Relaxed structures from a DFT study of interstitial H near the interface of ZrO2/SiO2 on Si(001)

They can include metastable forms and reference structures, such as a clean host or a free molecule. Learned potentials proposed many of the starting structures, and made any amorphous part.

A periodic cell (H5O130Si122Zr33, charge -1), relaxed in r2SCAN:
290
Lattice="10.8885 0 0 0 10.8885 0 1.0815 -0.3679 38.1182" pbc="T T T"
O 2.853 2.74 0.153
O 8.311 8.123 0.21
Si 4.034 3.863 0.301
Si 9.456 9.277 0.288
Si 1.593 1.74 0.432
Si 1.996 7.047 0.4
Si 4.095 9.386 0.425
Si 7.196 6.979 0.514
Si 7.509 1.804 0.585
Si 9.18 3.584 0.618
Si 2.824 0.055 1.62
Si 0.236 8.151 1.559
Si 8.477 0.027 1.734
Si 5.671 2.786 1.665
Si 3.026 5.466 1.74
Si 8.305 5.391 1.808
Si 5.625 8.202 1.755
Si 0.099 2.77 1.865
Si 4.265 1.383 2.986
Si 9.777 6.8 3.013
Si 1.526 9.538 3.007
Si 1.554 4.162 3.086
Si 4.336 6.812 3.144
Si 7.024 9.58 3.062
Si 9.779 1.303 3.208
Si 6.921 4.11 3.17
Si 5.619 0.034 4.398
Si 2.919 2.74 4.389
Si 2.903 8.198 4.399
Si 8.394 8.171 4.383
Si 8.341 2.713 4.453
Si 0.205 5.495 4.455
Si 5.638 5.472 4.545
Si 0.252 10.841 4.5
Si 1.595 1.374 5.8
Si 6.971 1.371 5.794
Si 4.241 4.087 5.81
Si 9.721 4.098 5.79
Si 7.046 6.841 5.818
Si 1.557 6.855 5.795
Si 9.73 9.506 5.801
Si 4.273 9.55 5.778
Si 8.357 0.003 7.118
Si 11.088 2.73 7.142
Si 2.901 5.479 7.141
Si 5.648 8.195 7.149
Si 2.935 0.021 7.176
Si 5.623 2.737 7.151
Si 8.377 5.455 7.18
Si 11.078 8.166 7.176
Si 4.296 1.389 8.534
Si 9.698 1.369 8.491
Si 1.547 4.123 8.492
Si 6.979 4.091 8.518
Si 4.281 6.812 8.507
Si 1.556 9.528 8.518
Si 7.024 9.551 8.503
Si 9.724 6.819 8.552
Si 11.037 -0.017 9.84
Si 2.94 2.805 9.845
Si 5.687 0.027 9.855
Si 8.324 2.714 9.87
Si 11.081 5.446 9.883
Si 5.631 5.456 9.89
Si 2.934 8.171 9.877
Si 8.34 8.181 9.9
Si 1.546 1.394 11.066
Si 9.662 4.106 11.201
Si 1.563 6.799 11.236
Si 4.369 9.529 11.183
Si 6.987 1.363 11.295
Si 4.291 4.125 11.304
Si 6.963 6.824 11.268
Si 9.682 9.541 11.279
Si 2.99 0.095 12.342
Si 11.035 2.672 12.42
Si 8.33 5.473 12.615
Si 11.094 8.168 12.573
Si 8.286 -0.033 12.695
Si 5.645 2.739 12.681
Si 2.938 5.518 12.665
Si 5.639 8.185 12.683
Si 1.689 9.62 13.64
Si 1.501 4.008 13.747
Si 4.238 1.305 13.93
Si 9.739 1.353 13.886
Si 9.729 6.838 13.973
Si 6.979 4.13 14.06
Si 4.171 6.974 14.134
Si 6.982 9.493 14.188
Si 0.467 0.09 15.022
Si 2.532 2.416 15.1
Si 10.926 5.183 15.095
Si 8.709 2.97 15.213
Si 5.798 5.783 15.333
Si 3.175 8.894 15.308
Si 5.07 10.425 15.252
Si 8.225 7.856 15.511
O 1.477 1.269 15.612
O 9.814 4.099 15.697
O 7.022 6.776 15.749
O 11.001 9.867 16.127
H 0.842 5.786 16.178
O 3.004 3.223 16.431
H 5.36 0.021 16.633
O 8.208 2.187 16.561
O 2.399 8.972 16.735
O 5.098 5.402 16.759
O 8.823 8.047 17.028
Si 1.083 9.688 17.626
O 6.514 3.575 17.908
H 11.27 0.079 17.977
Si 7.9 2.748 18.047
Si 2.597 3.292 17.997
O 10.124 5.963 18.049
O 1.093 3.94 18.138
Si 5.315 4.63 18.152
Si 9.802 7.556 18.24
O 11.154 8.396 18.279
O 9.251 3.526 18.533
O 2.711 1.815 18.607
O 3.845 4.135 18.647
Si 10.547 4.527 18.68
O 2.194 10.082 18.932
O 7.495 1.569 19.056
O 5.915 5.554 19.347
Si 2.197 0.647 19.603
O 8.991 7.72 19.685
O 6.724 10.124 20.037
O 0.746 1.249 20.091
Si 7.612 0.583 20.314
O 10.759 4.753 20.266
O 9.208 0.289 20.468
O 3.131 0.614 20.947
Si 6.383 5.195 20.856
Si 10.469 1.024 21.138
O 7.841 4.563 21.132
Si 9.211 7.995 21.265
Zr 5.997 8.832 21.329
O 5.317 4.142 21.519
O 6.358 6.663 21.57
O 10.388 8.953 21.634
O 7.162 1.21 21.732
O 3.302 5.758 21.76
Zr 9.747 4.463 21.866
O 10.074 2.408 21.966
O 4.161 8.243 22.025
O 9.35 6.601 22.147
O 7.86 8.583 22.084
O 2.873 3.156 22.25
Si 3.93 4.361 22.284
O 1.557 7.652 22.262
O 11.037 0.259 22.459
Si 3.035 7.172 22.48
O 5.4 10.301 22.646
Zr 3.203 1.034 22.843
O 11.32 4.821 23.223
Zr 0.697 9.211 23.203
Zr 7.594 6.631 23.391
O 2.589 9.956 23.384
Zr 6.626 0.857 23.618
O 4.943 1.971 23.691
O 1.623 1.807 23.836
O 3.889 4.582 23.943
O 6.484 5.009 23.944
O 8.877 4.868 24.021
Zr 10.453 1.53 24.062
O 8.438 2.008 24.109
Zr 1.873 3.824 24.236
O 3.351 7.182 24.153
O 5.905 7.609 24.159
Zr 4.458 9.19 24.208
Zr 10.442 6.019 24.827
O 11.474 7.831 24.793
O 8.733 7.453 24.874
O 10.655 10.598 24.872
O 6.268 10.142 24.976
Zr 5.049 5.935 25.109
O 3.753 0.319 25.188
Zr 7.549 3.625 25.154
O 11.005 3.097 25.357
O 1.397 5.468 25.579
O 6.619 1.671 25.666
Zr 4.568 2.209 25.839
O 2.737 3.021 26.005
O 5.62 4.014 26.081
Zr 2.153 7.307 26.139
O 3.742 8.748 26.138
O 6.719 6.27 26.47
O 8.608 9.764 26.639
O 3.775 6.017 26.66
O 9.792 5.997 26.717
Zr 6.812 -0.226 26.868
Zr 8.312 7.589 26.884
Zr 10.53 10.402 26.925
O 1.494 0.783 27.016
O 1.312 9.124 27.019
Zr 3.061 10.46 27.023
O 8.025 3.746 27.069
O 9.946 1.458 27.16
Zr 0.958 2.734 27.246
O 4.743 0.878 27.486
O 6.483 8.83 27.706
Zr 6.521 4.904 28.042
O 10.006 7.968 28.131
O 1.881 6.845 28.205
O 7.298 1.119 28.344
O 10.422 3.929 28.346
O 2.273 3.75 28.464
Zr 8.923 2.481 28.564
O 4.922 3.656 28.616
Zr 3.374 5.462 28.651
O 8.05 6.186 28.702
Zr 9.988 5.881 28.888
O 5.224 6.385 29.018
O 2.845 9.648 29.012
Zr 0.869 8.525 29.14
O 10.635 10.341 29.051
Zr 5.624 1.856 29.374
O 0.882 1.881 29.545
O 7.318 3.454 29.581
Zr 5.788 8.329 29.555
O 5.424 10.499 29.858
O 3.725 1.496 30.047
O 11.056 6.983 30.293
Zr 2.346 2.959 30.377
O 9.253 1.855 30.482
O 2.864 5.114 30.545
O 7.407 8.216 30.562
Zr 3.595 10.349 30.698
Zr 10.898 0.488 30.782
O 9.566 4.651 30.93
O 4.442 8.477 31.102
O 1.006 9.385 31.064
O 5.859 2.489 31.439
Zr 7.935 3.244 31.591
O 1.962 0.891 31.806
O 1.061 3.681 31.883
Si 7.713 8.416 32.134
O 3.532 3.392 32.248
Si 10.588 4.513 32.162
O 7.077 4.951 32.258
Zr 11.18 7.907 32.338
O 9.179 7.873 32.413
O 9.88 0.057 32.489
O 2.425 7.225 32.463
O 7.445 9.96 32.515
Si 4.846 2.602 32.71
Zr 2.532 5.188 32.663
O 7.826 1.709 32.846
O 11.233 5.838 32.809
O 3.2 9.853 32.915
O 6.52 7.594 32.961
Si 8.407 0.239 33.131
O 4.269 1.13 33.107
Si 2.753 0.496 33.191
O 4.743 5.943 33.178
Zr 4.085 7.977 33.186
O 9.768 3.615 33.28
Si 6.389 5.943 33.294
O 5.452 3.322 34.046
O 11.205 8.737 34.15
O 1.922 0.796 34.509
O 2.416 5.209 34.631
O 7.203 5.83 34.704
O 8.258 0.062 34.754
Si 9.986 3.45 34.934
O 3.408 7.615 35.041
O 11.51 2.896 35.277
O 9.255 7.475 35.442
O 8.792 2.514 35.457
O 3.487 2.553 35.526
O 9.645 4.92 35.502
Si 1.957 1.967 35.639
Si 5.116 2.806 35.571
Si 10.748 8.151 35.575
O 6.199 1.577 35.722
Si 8.49 6.065 35.677
Si 2.426 6.456 35.659
Si 7.812 1.248 35.759
O 11.811 6.991 35.95
O 5.44 3.814 36.814
O 10.797 9.238 36.81
O 1.865 1.271 37.1
O 2.852 5.876 37.116
O 7.854 6.005 37.171
O 8.156 0.783 37.258
H 5.822 9.582 37.326
H 10.748 3.635 37.407
O 4.093 7.881 38.071

A periodic cell (H5O130Si122Zr33, charge -1), relaxed in r2SCAN:
290
Lattice="10.8885 0 0 0 10.8885 0 1.0815 -0.3679 38.1182" pbc="T T T"
O 2.884 2.73 0.158
O 8.347 8.112 0.218
Si 4.061 3.86 0.299
Si 9.484 9.274 0.288
Si 1.62 1.735 0.436
Si 2.028 7.046 0.397
Si 4.132 9.381 0.43
Si 7.225 6.974 0.52
Si 7.539 1.801 0.584
Si 9.215 3.58 0.621
Si 2.859 0.051 1.624
Si 0.273 8.153 1.559
Si 8.513 0.026 1.736
Si 5.706 2.788 1.666
Si 3.06 5.465 1.738
Si 8.341 5.386 1.812
Si 5.663 8.201 1.765
Si 0.134 2.768 1.874
Si 4.308 1.378 2.986
Si 9.819 6.796 3.013
Si 1.566 9.532 3.014
Si 1.597 4.159 3.091
Si 4.375 6.805 3.147
Si 7.067 9.577 3.067
Si 9.819 1.297 3.214
Si 6.962 4.105 3.175
Si 5.664 0.032 4.402
Si 2.969 2.738 4.39
Si 2.947 8.191 4.405
Si 8.441 8.169 4.385
Si 8.385 2.709 4.46
Si 0.251 5.495 4.458
Si 0.295 10.838 4.509
Si 5.683 5.469 4.551
Si 1.651 1.37 5.801
Si 7.019 1.365 5.803
Si 4.292 4.08 5.818
Si 9.774 4.093 5.794
Si 1.606 6.848 5.804
Si 7.099 6.838 5.821
Si 4.323 9.545 5.781
Si 9.774 9.499 5.812
Si 8.404 -0.001 7.132
Si 0.261 2.726 7.142
Si 2.993 0.02 7.181
Si 5.678 2.734 7.162
Si 2.951 5.469 7.151
Si 8.435 5.454 7.183
Si 0.245 8.164 7.185
Si 5.704 8.192 7.152
Si 4.356 1.382 8.547
Si 9.768 1.362 8.489
Si 1.607 4.107 8.508
Si 7.046 4.085 8.521
Si 4.34 6.806 8.506
Si 1.612 9.531 8.523
Si 7.07 9.546 8.521
Si 9.787 6.81 8.56
Si 5.742 0.027 9.886
Si 11.102 -0.014 9.856
Si 8.412 2.714 9.866
Si 2.998 2.784 9.867
Si 5.694 5.449 9.884
Si 11.143 5.433 9.897
Si 2.995 8.173 9.87
Si 8.408 8.181 9.902
Si 1.601 1.387 11.112
Si 9.738 4.09 11.231
Si 1.639 6.795 11.226
Si 4.395 9.533 11.206
Si 7.098 1.36 11.288
Si 4.369 4.106 11.3
Si 7.034 6.816 11.253
Si 9.752 9.537 11.29
Si 3.011 0.072 12.417
Si 11.119 2.679 12.488
Si 3.013 5.51 12.643
Si 8.387 5.465 12.613
Si 11.151 8.138 12.57
Si 5.717 8.187 12.649
Si 8.384 -0.026 12.724
Si 5.765 2.734 12.654
Si 1.698 9.559 13.727
Si 1.603 4.041 13.79
Si 4.371 1.312 13.891
Si 9.825 1.349 13.971
Si 9.784 6.82 13.969
Si 7.063 4.126 14.069
Si 4.302 6.928 14.079
Si 7.037 9.491 14.167
Si 0.607 0.154 15.126
Si 2.765 2.493 15.086
Si 10.999 5.2 15.13
Si 3.302 8.78 15.247
Si 5.127 10.409 15.245
Si 8.773 2.988 15.258
O 1.769 1.242 15.388
Si 5.894 5.776 15.356
Si 8.28 7.88 15.482
O 9.891 4.11 15.716
O 7.121 6.774 15.779
H 0.879 5.852 16.209
O 3.23 3.179 16.458
H 5.403 -0.028 16.639
O 8.207 2.247 16.595
O 11.241 10.295 16.561
O 5.14 5.448 16.742
O 2.5 8.677 16.706
O 8.916 8.216 16.966
H 1.334 2.25 17.467
Si 1.318 9.434 17.56
O 6.45 3.591 17.933
Si 2.416 3.19 17.959
O 9.986 6.041 18.004
Si 7.864 2.824 18.078
Si 5.191 4.625 18.142
O 1.133 4.315 18.24
Si 9.778 7.623 18.226
O 11.218 8.369 18.282
O 9.222 3.61 18.548
O 3.708 4.23 18.563
Si 10.515 4.649 18.688
O 2.048 10.352 18.67
O 2.961 2.006 19.037
O 7.503 1.609 19.07
O 5.829 5.565 19.336
Si 2.147 0.778 19.633
O 8.976 7.842 19.655
O 0.612 1.238 19.976
O 6.631 10.158 20.026
Si 7.544 0.604 20.314
O 10.623 4.914 20.286
O 9.129 0.26 20.504
Si 6.296 5.209 20.834
O 2.882 0.386 21.034
Si 10.406 1.026 21.111
O 7.752 4.579 21.146
Si 9.148 8.034 21.26
Zr 5.924 8.849 21.322
O 5.245 4.152 21.514
O 6.293 6.682 21.556
O 7.084 1.226 21.73
O 10.332 8.975 21.651
O 3.203 5.742 21.771
O 10.023 2.417 21.929
Zr 9.658 4.474 21.857
O 4.095 8.232 22.02
O 9.267 6.629 22.121
O 7.79 8.617 22.063
O 2.816 3.111 22.245
Si 3.85 4.341 22.263
O 1.496 7.664 22.266
O 11.027 0.287 22.427
Si 2.967 7.164 22.483
O 5.313 10.311 22.648
Zr 3.13 0.996 22.876
O 11.255 4.811 23.224
Zr 11.527 9.221 23.217
Zr 7.527 6.627 23.37
O 2.531 9.923 23.459
Zr 6.563 0.86 23.614
O 4.884 1.968 23.695
O 1.575 1.796 23.871
O 3.825 4.565 23.93
O 6.426 5.003 23.937
Zr 10.397 1.541 24.035
O 8.815 4.882 24.008
O 8.384 2.021 24.091
Zr 1.813 3.823 24.234
O 3.294 7.17 24.155
O 5.845 7.599 24.157
Zr 4.41 9.175 24.22
Zr 10.386 6.02 24.818
O 11.413 7.833 24.799
O 8.672 7.453 24.86
O 10.582 10.611 24.851
O 6.224 10.137 24.97
Zr 7.498 3.629 25.146
Zr 4.988 5.919 25.097
O 3.71 0.322 25.189
O 10.945 3.094 25.356
O 1.341 5.468 25.575
O 6.572 1.67 25.66
Zr 4.517 2.212 25.836
O 2.685 3.026 26.009
O 5.57 4.013 26.078
Zr 2.102 7.304 26.134
O 3.698 8.744 26.148
O 6.667 6.267 26.463
O 8.564 9.766 26.634
O 3.723 6.01 26.656
O 9.734 5.994 26.708
Zr 6.766 -0.225 26.86
Zr 8.261 7.587 26.869
Zr 10.485 10.406 26.914
O 1.447 0.782 27.007
O 1.265 9.126 27.012
Zr 3.015 10.459 27.023
O 7.975 3.744 27.063
O 9.903 1.458 27.166
Zr 0.912 2.735 27.242
O 4.697 0.879 27.485
O 6.445 8.828 27.7
Zr 6.475 4.906 28.037
O 9.961 7.962 28.124
O 1.834 6.846 28.202
O 7.255 1.118 28.338
O 10.376 3.93 28.342
O 2.226 3.755 28.466
Zr 8.877 2.484 28.559
O 4.878 3.654 28.617
Zr 3.328 5.466 28.649
O 8.002 6.186 28.7
Zr 9.94 5.885 28.881
O 5.181 6.387 29.014
O 2.798 9.649 29.01
O 10.593 10.34 29.044
Zr 11.71 8.525 29.133
Zr 5.586 1.856 29.37
O 0.852 1.878 29.546
O 7.278 3.455 29.581
Zr 5.761 8.326 29.553
O 5.386 10.491 29.85
O 3.692 1.491 30.052
O 11.012 6.983 30.29
Zr 2.318 2.958 30.375
O 9.217 1.852 30.477
O 2.836 5.113 30.548
O 7.38 8.219 30.566
Zr 3.558 10.341 30.694
Zr 10.865 0.487 30.775
O 9.536 4.644 30.936
O 4.413 8.471 31.098
O 0.971 9.383 31.058
O 5.832 2.48 31.439
Zr 7.905 3.24 31.589
O 1.931 0.886 31.811
O 1.038 3.677 31.883
Si 7.689 8.419 32.137
Si 10.563 4.507 32.163
O 3.51 3.39 32.25
O 7.059 4.948 32.268
Zr 11.156 7.903 32.333
O 9.155 7.878 32.42
O 9.855 0.059 32.488
O 2.403 7.219 32.462
O 7.42 9.963 32.521
Si 4.823 2.596 32.711
Zr 2.508 5.183 32.664
O 11.21 5.834 32.808
O 7.804 1.712 32.855
O 3.174 9.847 32.913
O 6.498 7.594 32.966
Si 8.385 0.24 33.133
O 4.244 1.125 33.11
Si 2.729 0.491 33.191
O 4.727 5.941 33.188
Zr 4.065 7.974 33.18
O 9.757 3.608 33.289
Si 6.373 5.944 33.304
O 5.44 3.311 34.045
O 11.199 8.727 34.149
O 1.912 0.791 34.52
O 2.401 5.207 34.635
O 7.195 5.835 34.712
O 8.249 0.06 34.758
Si 9.982 3.446 34.939
O 3.394 7.618 35.041
O 11.506 2.891 35.288
O 8.79 2.511 35.47
O 3.485 2.552 35.535
O 9.639 4.917 35.509
O 9.252 7.475 35.451
Si 1.955 1.963 35.647
Si 5.114 2.801 35.573
Si 10.747 8.147 35.577
O 6.198 1.573 35.734
Si 8.486 6.064 35.682
Si 2.42 6.455 35.66
Si 7.811 1.244 35.767
O 11.806 6.986 35.963
O 5.449 3.814 36.811
O 10.806 9.239 36.809
O 1.878 1.268 37.112
O 2.864 5.88 37.117
O 7.863 6.004 37.182
O 8.165 0.778 37.265
H 5.862 9.579 37.334
H 10.788 3.638 37.414
O 4.136 7.872 38.071

A periodic cell (H5O130Si122Zr33, charge -1), relaxed in r2SCAN:
290
Lattice="10.8885 0 0 0 10.8885 0 1.0815 -0.3679 38.1182" pbc="T T T"
O 2.87 2.723 0.183
O 8.329 8.109 0.237
Si 4.052 3.847 0.304
Si 9.476 9.262 0.286
Si 1.606 1.725 0.438
Si 2.015 7.034 0.391
Si 4.115 9.377 0.45
Si 7.212 6.964 0.519
Si 7.527 1.79 0.582
Si 9.198 3.573 0.632
Si 2.838 0.044 1.644
Si 0.257 8.137 1.567
Si 8.498 0.015 1.739
Si 5.691 2.772 1.676
Si 3.043 5.454 1.743
Si 8.32 5.377 1.825
Si 5.646 8.186 1.775
Si 0.116 2.755 1.882
Si 4.286 1.372 3.007
Si 9.797 6.788 3.029
Si 1.542 9.522 3.03
Si 1.576 4.151 3.1
Si 7.048 9.568 3.078
Si 9.795 1.289 3.225
Si 6.939 4.095 3.189
Si 4.352 6.796 3.159
Si 5.643 0.021 4.42
Si 2.943 2.732 4.412
Si 2.924 8.182 4.422
Si 8.417 8.161 4.404
Si 8.361 2.7 4.477
Si 0.227 5.482 4.475
Si 0.268 10.829 4.527
Si 5.657 5.459 4.567
Si 1.619 1.365 5.827
Si 6.993 1.357 5.824
Si 4.263 4.076 5.843
Si 9.745 4.085 5.816
Si 1.58 6.839 5.823
Si 7.069 6.83 5.842
Si 4.297 9.536 5.804
Si 9.747 9.492 5.836
Si 2.963 0.012 7.204
Si 8.374 -0.009 7.16
Si 0.226 2.721 7.177
Si 5.648 2.725 7.184
Si 8.402 5.444 7.208
Si 2.922 5.467 7.181
Si 0.217 8.154 7.209
Si 5.674 8.184 7.182
Si 9.729 1.353 8.529
Si 1.571 4.111 8.541
Si 4.306 6.804 8.544
Si 4.324 1.376 8.573
Si 7.009 4.078 8.551
Si 9.754 6.803 8.586
Si 1.581 9.523 8.551
Si 7.039 9.541 8.553
Si 5.707 0.024 9.92
Si 11.068 -0.028 9.89
Si 8.361 2.704 9.908
Si 2.961 2.78 9.892
Si 5.655 5.44 9.922
Si 11.106 5.438 9.939
Si 2.963 8.176 9.914
Si 8.378 8.171 9.933
Si 1.569 1.38 11.139
Si 7.038 1.357 11.347
Si 4.319 4.099 11.338
Si 9.695 4.08 11.26
Si 1.594 6.814 11.276
Si 7.001 6.809 11.284
Si 4.367 9.539 11.255
Si 9.716 9.526 11.332
Si 2.983 0.092 12.466
Si 11.07 2.655 12.509
Si 8.348 5.453 12.646
Si 11.121 8.16 12.649
Si 5.686 2.726 12.725
Si 2.959 5.504 12.677
Si 5.695 8.184 12.689
Si 8.343 -0.04 12.759
Si 1.525 4.035 13.808
Si 1.678 9.614 13.801
Si 4.291 1.314 14.011
Si 9.787 1.328 14.005
Si 9.753 6.789 14.011
Si 7.014 4.119 14.105
Si 4.258 6.923 14.096
Si 7.02 9.48 14.221
Si 0.572 0.192 15.227
Si 2.645 2.526 15.166
Si 10.915 5.142 15.196
Si 8.698 2.938 15.293
Si 3.283 8.77 15.276
Si 5.106 10.392 15.307
Si 5.851 5.785 15.372
Si 8.272 7.846 15.528
O 1.589 1.388 15.686
O 9.819 4.041 15.788
O 7.074 6.777 15.795
H 0.836 5.785 16.248
O 3.066 3.355 16.496
O 8.077 2.115 16.565
O 11.204 10.237 16.607
H 5.379 -0.071 16.709
O 2.484 8.629 16.728
O 5.122 5.49 16.795
O 8.938 8.08 17.012
O 5.854 3.139 17.586
Si 1.299 9.37 17.591
Si 7.364 2.628 17.942
Si 2.621 3.433 18.059
Si 5.23 4.543 18.095
O 10.09 5.914 18.068
O 1.187 4.141 18.196
Si 9.815 7.499 18.271
O 11.236 8.28 18.301
H 8.115 3.762 18.435
O 2.712 1.948 18.655
O 3.766 4.354 18.746
O 2.028 10.297 18.69
O 7.185 1.435 18.993
Si 10.861 4.82 19.036
O 6.197 5.199 19.216
Si 2.11 0.769 19.576
O 9.879 3.715 19.68
O 9.014 7.713 19.685
O 0.614 1.246 19.956
O 6.688 10.038 20.091
Si 7.486 0.564 20.311
O 9.105 0.415 20.418
O 11.263 5.576 20.408
Si 6.399 5.153 20.819
O 2.998 0.552 20.9
Si 10.391 1.109 21.096
Si 9.267 7.986 21.273
O 7.848 4.786 21.412
O 6.209 6.669 21.38
Zr 5.969 8.777 21.412
O 5.299 4.128 21.456
O 10.389 9.032 21.546
Zr 9.942 4.545 21.574
O 7.048 1.219 21.713
O 3.287 5.763 21.731
O 10.114 2.466 22.001
O 4.075 8.271 21.967
O 7.875 8.473 22.064
O 2.883 3.133 22.183
Si 3.916 4.359 22.238
O 9.497 6.632 22.196
O 1.512 7.669 22.263
O 11.001 0.301 22.383
Si 2.987 7.172 22.45
O 5.303 10.333 22.654
Zr 3.206 1.013 22.826
O 11.348 4.771 23.167
Zr 7.607 6.484 23.223
Zr 0.662 9.253 23.174
O 2.555 9.967 23.379
Zr 6.579 0.843 23.625
O 4.914 1.985 23.698
O 1.649 1.79 23.812
O 3.877 4.58 23.896
O 6.455 4.962 23.911
Zr 10.439 1.572 24.005
O 8.881 4.811 24.017
O 5.881 7.576 23.978
O 8.407 1.947 24.084
O 3.323 7.184 24.122
Zr 1.879 3.814 24.209
Zr 4.424 9.175 24.2
Zr 10.424 6.017 24.704
O 8.652 7.369 24.774
O 11.431 7.859 24.761
O 10.653 10.621 24.819
O 6.257 10.099 24.953
Zr 7.559 3.608 25.096
Zr 5.047 5.946 25.055
O 3.756 0.304 25.178
O 11.013 3.076 25.337
O 1.371 5.472 25.509
O 6.597 1.643 25.658
Zr 4.561 2.215 25.851
O 2.729 3.023 25.999
O 5.618 4.016 26.052
Zr 2.116 7.292 26.094
O 3.73 8.723 26.12
O 6.667 6.295 26.432
O 3.75 5.999 26.609
O 9.797 6.013 26.636
O 8.608 9.736 26.575
Zr 6.821 -0.242 26.838
Zr 8.312 7.553 26.783
Zr 10.527 10.392 26.869
O 1.493 0.77 26.998
O 8.01 3.737 27.029
O 1.307 9.119 26.99
Zr 3.059 10.445 27.004
O 9.938 1.443 27.145
Zr 0.951 2.72 27.222
O 4.729 0.866 27.483
O 6.47 8.837 27.69
Zr 6.502 4.891 27.983
O 10.003 7.962 28.083
O 1.848 6.822 28.167
O 7.292 1.102 28.324
O 10.409 3.926 28.308
O 2.257 3.748 28.449
Zr 8.907 2.481 28.526
O 4.911 3.63 28.57
Zr 3.356 5.461 28.606
O 8.049 6.167 28.631
Zr 9.989 5.892 28.814
O 5.21 6.376 28.983
O 2.842 9.626 28.993
O 10.63 10.335 29.016
Zr 0.852 8.522 29.106
Zr 5.618 1.84 29.351
O 0.883 1.876 29.532
Zr 5.789 8.314 29.527
O 7.301 3.445 29.555
O 5.417 10.488 29.851
O 3.72 1.486 30.042
O 11.032 6.984 30.264
O 9.243 1.845 30.449
Zr 2.35 2.957 30.356
O 2.875 5.112 30.521
O 7.401 8.196 30.551
Zr 10.889 0.483 30.747
Zr 3.587 10.334 30.677
O 9.557 4.628 30.926
O 0.999 9.379 31.038
O 4.447 8.464 31.09
O 5.856 2.48 31.428
Zr 7.931 3.238 31.556
O 1.955 0.883 31.8
O 1.068 3.681 31.864
Si 10.589 4.503 32.147
Si 7.711 8.413 32.12
O 3.535 3.392 32.239
O 7.086 4.939 32.264
Zr 11.175 7.902 32.306
O 2.426 7.222 32.447
O 9.177 7.876 32.409
O 9.882 0.051 32.468
O 7.445 9.959 32.502
Zr 2.532 5.186 32.634
Si 4.847 2.597 32.699
O 7.837 1.713 32.836
O 11.233 5.835 32.786
O 3.203 9.848 32.905
O 6.526 7.59 32.96
Si 8.412 0.238 33.11
O 4.264 1.132 33.112
Si 2.752 0.491 33.178
O 4.75 5.939 33.173
Zr 4.09 7.973 33.16
O 9.796 3.606 33.287
Si 6.396 5.939 33.291
O 5.453 3.312 34.044
O 11.212 8.715 34.139
O 1.933 0.788 34.51
O 2.421 5.204 34.614
O 8.269 0.059 34.741
O 7.208 5.827 34.709
Si 10.004 3.443 34.931
O 3.418 7.614 35.032
O 11.524 2.887 35.301
O 3.501 2.54 35.548
O 8.814 2.505 35.467
O 9.653 4.909 35.514
O 9.265 7.465 35.457
Si 1.97 1.953 35.642
Si 5.128 2.794 35.566
Si 2.441 6.45 35.639
Si 10.763 8.134 35.564
Si 7.83 1.24 35.749
O 6.218 1.571 35.727
Si 8.498 6.054 35.676
O 11.827 6.981 35.958
O 5.452 3.795 36.822
O 10.809 9.22 36.812
O 1.881 1.256 37.11
O 2.876 5.875 37.106
O 7.869 5.994 37.18
O 8.172 0.774 37.256
H 10.776 3.638 37.43
H 5.849 9.583 37.361
O 4.116 7.874 38.091
